Relaxed structures: P-3m1 SnS2(0001) on P63/m Si3N4(0001)

4 cells of SnS2(0001) on 1 of Si3N4(0001), with [2-1-10] along [11-20]; the film is strained by +3.7% and +3.7% in the plane and −3.3% along its normal. The learned potential PET-MAD placed the film on the substrate, for up to three pairs of terminations. DFT then relaxed up to 6 Å on each side of the interface, with the rest of the substrate held and the rest of the film rigid, and the same atoms of each slab alone.

The interface (52 N, 32 S, 39 Si and 16 Sn atoms), relaxed in r2SCAN+rVV10:
139
Lattice="7.5971 0 0 -3.7985 6.5793 0 0 0 53.76" pbc="T T F"
N -0.004 4.39 6.983
N 5.223 0.261 7.176
N 1.411 1.934 7.183
N 4.756 4.396 7.18
Si 0.042 2.711 7.449
Si 1.431 5.266 7.446
Si -1.481 5.187 7.452
Si 5.189 1.179 8.581
Si 2.226 1.498 8.582
N 3.799 2.194 8.639
Si 3.978 3.906 8.583
N -1.04 2.274 8.679
N 2.345 4.546 8.68
N -1.315 6.343 8.681
N 5.251 0.237 10.102
N 1.377 1.915 10.102
N -0.002 4.386 10.1
N 4.764 4.431 10.103
Si -0.185 2.654 10.153
Si 1.59 5.095 10.155
Si -1.41 5.412 10.156
Si 5.178 1.157 11.565
Si 2.211 1.518 11.564
N -1.023 2.185 11.578
N 3.799 2.193 11.569
Si 4.006 3.905 11.565
N 2.416 4.599 11.578
N -1.394 6.373 11.579
N 5.205 0.201 13.021
N 1.37 1.972 13.021
Si -0.215 2.672 13.021
N 0 4.386 13.021
N 4.821 4.407 13.021
Si 1.592 5.057 13.021
Si -1.377 5.43 13.021
Si 5.176 1.149 14.472
Si 2.206 1.522 14.472
N -1.022 2.172 14.472
N 3.799 2.193 14.472
Si 4.014 3.907 14.472
N 2.428 4.608 14.472
N -1.406 6.378 14.472
N 5.205 0.201 15.923
N 1.37 1.972 15.923
Si -0.215 2.672 15.923
N 0 4.386 15.923
N 4.821 4.407 15.923
Si 1.592 5.057 15.923
Si -1.377 5.43 15.923
Si 5.176 1.149 17.375
Si 2.206 1.522 17.375
N -1.022 2.172 17.375
N 3.799 2.193 17.375
Si 4.014 3.907 17.375
N 2.428 4.608 17.375
N -1.406 6.378 17.375
N 5.205 0.201 18.826
N 1.37 1.972 18.826
Si -0.215 2.672 18.826
N 0 4.386 18.826
N 4.821 4.407 18.826
Si 1.592 5.057 18.826
Si -1.377 5.43 18.826
Si 5.183 1.158 20.279
Si 2.21 1.512 20.279
N -1.017 2.185 20.28
N 3.799 2.193 20.258
Si 4.003 3.909 20.279
N 2.415 4.606 20.28
N -1.398 6.368 20.28
N 5.236 0.234 21.732
N 1.384 1.929 21.732
Si -0.18 2.659 21.723
N 0 4.386 21.745
N 4.777 4.417 21.732
Si 1.587 5.094 21.723
Si -1.405 5.406 21.723
N 3.799 2.193 23.136
Si 5.192 1.194 23.222
Si 2.238 1.486 23.222
N -0.993 2.216 23.202
Si 3.969 3.899 23.223
N 2.377 4.61 23.201
N -1.381 6.332 23.201
Si 0.007 2.665 24.526
Si -1.492 5.242 24.526
Si 1.489 5.252 24.526
N 5.16 0.291 24.624
N 1.471 1.965 24.624
N 4.767 4.323 24.624
N 0.001 4.386 24.76
S -0.219 2.185 26.807
S 3.799 2.193 26.791
S 2.019 5.298 26.806
S -1.799 5.679 26.806
Sn -0.001 0.003 28.243
Sn 3.833 0.066 28.244
Sn 1.939 3.23 28.246
Sn 5.624 3.29 28.243
S -0.003 4.389 29.585
S 1.847 1.104 29.666
S 5.716 1.053 29.666
S 3.827 4.431 29.667
S -0.002 2.197 32.583
S 3.797 2.197 32.583
S -1.901 5.487 32.583
S 1.898 5.487 32.583
Sn -0.002 0.004 33.998
Sn 3.797 0.004 33.998
Sn -1.901 3.294 33.998
Sn 1.898 3.294 33.998
S 1.898 1.101 35.413
S 5.696 1.101 35.413
S -0.002 4.391 35.413
S 3.797 4.391 35.413
S -0.002 2.197 38.314
S 3.797 2.197 38.314
S -1.901 5.487 38.314
S 1.898 5.487 38.314
Sn -0.002 0.004 39.729
Sn 3.797 0.004 39.729
Sn -1.901 3.294 39.729
Sn 1.898 3.294 39.729
S 1.898 1.101 41.145
S 5.696 1.101 41.145
S -0.002 4.391 41.145
S 3.797 4.391 41.145
S -0.004 2.2 44.059
S 3.795 2.2 44.059
S -1.903 5.49 44.059
S 1.895 5.49 44.059
Sn -0.002 0.007 45.476
Sn 3.796 0.007 45.476
Sn -1.902 3.297 45.476
Sn 1.897 3.297 45.476
S 1.896 1.104 46.891
S 5.695 1.104 46.891
S -0.003 4.394 46.891
S 3.796 4.394 46.891

The strained slab of P-3m1 SnS2(0001) alone (32 S and 16 Sn atoms), relaxed in r2SCAN+rVV10:
48
Lattice="7.5971 0 0 -3.7985 6.5793 0 0 0 33.6" pbc="T T F"
S 0 2.196 6.782
S 3.799 2.196 6.782
S -1.899 5.485 6.782
S 1.9 5.485 6.782
Sn 0.001 0.004 8.196
Sn 3.799 0.004 8.196
Sn -1.898 3.293 8.196
Sn 1.9 3.293 8.196
S 1.9 1.099 9.614
S 5.698 1.099 9.614
S 0 4.389 9.614
S 3.799 4.389 9.614
S 0.002 2.197 12.51
S 3.8 2.197 12.51
S -1.898 5.487 12.51
S 1.901 5.487 12.51
Sn 0.002 0.004 13.925
Sn 3.8 0.004 13.925
Sn -1.898 3.294 13.925
Sn 1.901 3.294 13.925
S 1.901 1.101 15.34
S 5.699 1.101 15.34
S 0.002 4.39 15.34
S 3.8 4.39 15.34
S 0.002 2.197 18.241
S 3.8 2.197 18.241
S -1.898 5.487 18.241
S 1.901 5.487 18.241
Sn 0.002 0.004 19.656
Sn 3.8 0.004 19.656
Sn -1.898 3.294 19.656
Sn 1.901 3.294 19.656
S 1.901 1.101 21.072
S 5.699 1.101 21.072
S 0.002 4.39 21.072
S 3.8 4.39 21.072
S -0.001 2.2 23.986
S 3.798 2.2 23.986
S -1.9 5.49 23.986
S 1.898 5.49 23.986
Sn 0.001 0.007 25.403
Sn 3.799 0.007 25.403
Sn -1.899 3.297 25.403
Sn 1.9 3.297 25.403
S 1.9 1.104 26.818
S 5.698 1.104 26.818
S 0 4.394 26.818
S 3.799 4.394 26.818
